Relaxed surfaces of SrBaN4Mg4 (P-3m1)

Miller indices refer to the conventional cell with roughly a = 3.7 Å, c = 13.0 Å. A slab's termination, or an adsorbate's site, needn't be the most stable one. Unless it was free, the lattice is the bulk crystal's, which may come from another functional.

A (0001) slab (2 Ba, 8 Mg, 8 N and 2 Sr atoms), relaxed in r2SCAN:
20
Lattice="3.6439 0 0 0 6.3114 0 0 0 28.8503" pbc="T T F"
Ba 0 0.19 8.289
N 1.822 5.379 9.804
N 0 1.983 10.033
Mg 0 4.049 10.226
Mg 1.822 1.18 10.554
Mg 1.822 5.229 12.004
Mg 0 2.133 12.181
N 0 4.218 12.584
N 1.822 1.052 12.719
Sr 0 6.28 14.374
Sr 1.822 3.187 14.476
N 0 2.104 16.131
N 1.822 5.25 16.266
Mg 1.822 1.022 16.669
Mg 0 4.238 16.846
Mg 0 1.975 18.296
Mg 1.822 5.418 18.624
N 1.822 1.172 18.817
N 0 4.088 19.046
Ba 1.822 2.965 20.561

A (0001) slab (1 Ba, 4 Mg, 4 N and 1 Sr atoms), relaxed in r2SCAN with the first 4 atoms held:
10
Lattice="3.6439 0 0 -1.822 3.1557 0 0 0 27.1995" pbc="T T F"
N 0 2.104 12.006
Mg 1.822 1.052 12.569
Mg 0 2.104 14.22
N 1.822 1.052 14.777
Mg 0 2.104 7.898
N 1.822 1.052 8.478
Sr 0 0 10.233
Ba 0 0 16.763
N 0 2.104 18.729
Mg 1.822 1.052 19.302

A (01-12) slab (4 Ba, 16 Mg, 16 N and 4 Sr atoms), relaxed in r2SCAN:
40
Lattice="3.6439 0 0 0 14.4963 0 0 0 26.0777" pbc="T T F"
Mg 0 2.629 8.242
Mg 1.822 10.054 8.167
Ba 0 5.972 8.381
N 0 10.97 8.649
N 1.822 3.553 8.676
Sr 1.822 13.21 8.659
N 1.822 8.05 8.999
N 0 0.657 9.114
Mg 0 8.99 9.72
Mg 1.822 1.581 9.787
Mg 0 11.493 10.733
Mg 1.822 4.091 10.75
N 1.822 12.448 11.423
N 0 5.018 11.471
Ba 1.822 7.141 11.643
N 0 9.543 11.749
Sr 0 14.44 11.668
N 1.822 2.096 11.826
Mg 1.822 10.45 12.391
Mg 0 3.041 12.451
Mg 1.822 12.829 13.627
Mg 0 5.42 13.687
N 1.822 6.327 14.329
N 0 13.775 14.252
Sr 1.822 1.43 14.409
Ba 0 8.729 14.434
N 1.822 10.852 14.607
N 0 3.422 14.655
Mg 1.822 4.377 15.345
Mg 0 11.779 15.328
Mg 0 14.29 16.291
Mg 1.822 6.88 16.357
N 1.822 0.717 16.964
N 0 7.82 17.079
Sr 0 2.66 17.419
N 1.822 4.901 17.428
N 0 12.318 17.402
Ba 1.822 9.898 17.697
Mg 1.822 13.241 17.836
Mg 0 5.816 17.911

A (01-11) slab (8 Ba, 32 Mg, 32 N and 8 Sr atoms), relaxed in r2SCAN:
80
Lattice="7.2878 0 0 -1.822 13.4264 0 0 0 28.0692" pbc="T T F"
Ba 0.001 7.758 6.991
Mg 5.498 10.85 8.208
Mg 1.79 10.852 8.211
N 1.681 8.796 8.478
N 5.608 8.794 8.477
N 3.646 11.542 8.809
N -0.001 11.636 8.923
Mg 3.645 9.268 9.191
Sr 0.004 0.229 9.368
Sr 3.639 0.233 9.374
Mg 0 9.461 9.539
Mg 1.833 3.973 9.772
Mg 5.454 3.978 9.764
N 5.465 1.942 10.248
N 1.823 1.939 10.254
N 0 4.805 10.383
N 3.644 4.788 10.443
Ba 1.847 7.039 10.633
Ba 5.442 7.043 10.64
Mg 3.645 11.425 10.942
Mg -0.008 2.716 11.106
Mg 3.651 2.714 11.129
Mg 0 11.542 11.092
N 3.646 9.23 11.407
N -0.001 9.294 11.579
N 1.847 12.218 11.87
N 5.443 12.22 11.876
Mg 1.851 9.993 12.359
Mg 5.437 10.002 12.368
Sr 5.472 0.662 12.536
Sr 1.814 0.743 12.574
Mg 0.001 4.931 12.618
Mg 3.642 4.92 12.629
N 3.638 2.749 13.207
N 0.006 2.755 13.184
N 1.812 5.667 13.489
N 5.476 5.662 13.484
Mg 5.47 3.54 14.013
Mg 1.818 3.555 14.031
Ba 0 7.858 14.008
Mg 1.826 12.096 14.038
Ba 3.644 7.793 14.061
Mg 5.462 12.111 14.056
N 1.832 9.985 14.581
N 5.456 9.99 14.586
N 0.006 12.903 14.862
N 3.638 12.896 14.885
Mg 0.002 10.732 15.441
Sr 3.652 1.482 15.495
Sr -0.006 1.563 15.533
Mg 3.642 10.721 15.452
Mg 5.494 5.65 15.701
Mg 1.793 5.658 15.71
N 1.797 3.433 16.2
N 5.489 3.431 16.194
N 3.645 6.358 16.49
N -0.002 6.421 16.663
Mg -0.008 12.938 16.94
Mg 3.644 4.109 16.977
Mg 3.652 12.935 16.963
Mg -0.001 4.226 17.127
Ba 1.797 8.612 17.436
Ba 5.489 8.608 17.429
N 0 10.863 17.627
N 3.644 10.846 17.686
N 0.001 0.283 17.822
N 3.643 0.286 17.816
Mg 1.811 11.679 18.297
Mg 5.478 11.673 18.306
Mg 3.644 6.191 18.53
Sr 1.826 1.992 18.696
Sr 5.462 1.996 18.702
Mg -0.001 6.383 18.879
N 3.645 4.016 19.146
N -0.002 4.11 19.26
N 1.963 6.856 19.591
N 5.324 6.857 19.593
Mg 1.854 4.799 19.858
Mg 5.433 4.802 19.861
Ba 3.643 7.894 21.078

A (01-14) slab (10 Ba, 40 Mg, 40 N and 10 Sr atoms), relaxed in r2SCAN:
100
Lattice="7.2878 0 0 0 18.1561 0 0 0 27.1413" pbc="T T F"
Ba 0.017 3.945 7.804
Sr 0.016 13.208 7.968
Mg 0.007 10.324 8.307
Mg 3.655 10.838 8.309
Mg 0 1.016 8.441
Mg 3.65 1.527 8.435
N 1.704 11.52 8.524
N 5.601 11.545 8.516
N 1.694 2.242 8.597
N 5.603 2.261 8.593
Ba 5.368 6.998 9.61
N 3.676 9.08 9.749
N 7.265 8.907 9.798
N 3.655 18.025 9.918
Ba 1.849 6.801 9.988
N 7.284 17.857 9.989
Mg 1.842 10.112 10.143
Mg 5.467 10.171 10.143
Sr 5.416 16.01 10.146
Sr 1.866 15.98 10.193
Mg 1.829 0.884 10.26
Mg 5.465 0.919 10.259
Mg 1.915 3.587 10.327
Mg 5.386 3.649 10.324
Mg 1.96 12.834 10.251
Mg 5.35 12.865 10.257
N 0.007 4.685 10.548
N 0.006 13.95 10.462
N 3.64 4.723 10.772
N 3.65 14.001 10.774
N 1.848 11.32 11.854
N 5.457 11.343 11.854
N 1.835 2.061 11.983
N 5.461 2.067 11.988
Mg 0.013 12.354 12.083
Mg 0.005 3.12 12.202
Mg 3.649 12.401 12.247
Mg 3.647 3.168 12.305
Mg 7.221 5.774 12.527
Ba 7.235 8.935 12.526
Ba 3.682 9.013 12.526
Sr 3.658 18.132 12.54
Mg 3.693 5.81 12.594
Mg 7.273 15.007 12.566
Sr 7.271 18.077 12.553
Mg 3.665 15.029 12.664
N 1.809 6.907 12.908
N 1.815 16.129 12.926
N 5.478 16.135 13.004
N 5.467 6.905 13.081
N 7.276 4.215 14.137
N 7.287 13.445 14.06
N 3.651 4.221 14.216
N 3.657 13.443 14.234
Mg 1.801 5.321 14.477
Mg 1.773 14.54 14.547
Sr 1.808 2.218 14.602
Sr 5.482 2.273 14.588
Mg 5.48 5.343 14.576
Ba 1.784 11.337 14.615
Ba 5.519 11.416 14.615
Mg 5.533 14.576 14.614
Mg 1.819 17.182 14.836
Mg 1.817 7.95 14.894
Mg 5.461 17.23 14.939
Mg 5.453 7.996 15.059
N 0.005 0.127 15.154
N 3.63 0.133 15.158
N 0.009 9.007 15.287
N 3.618 9.03 15.287
N 1.816 6.349 16.367
N 1.826 15.627 16.37
N 5.459 15.665 16.593
N 5.46 6.4 16.679
Mg 0.08 16.701 16.817
Mg 3.551 16.763 16.815
Mg 0.001 1.275 16.882
Mg 3.637 1.31 16.882
Sr 3.599 4.37 16.948
Mg 0.116 7.485 16.884
Mg 3.505 7.516 16.89
Sr 0.049 4.34 16.995
Mg 3.624 10.238 16.999
Mg 7.287 10.18 16.999
N 1.811 2.325 17.223
N 5.47 2.493 17.153
Ba 3.617 13.549 17.153
N 5.489 11.443 17.343
N 1.79 11.27 17.393
Ba 0.098 13.352 17.532
N 3.772 18.108 18.544
N 7.151 18.09 18.548
N 3.761 8.83 18.618
N 7.152 8.805 18.626
Mg 1.816 0.667 18.706
Mg 5.466 1.178 18.7
Mg 1.811 9.512 18.832
Mg 5.459 10.026 18.834
Sr 5.45 7.142 19.173
Ba 5.449 16.405 19.337
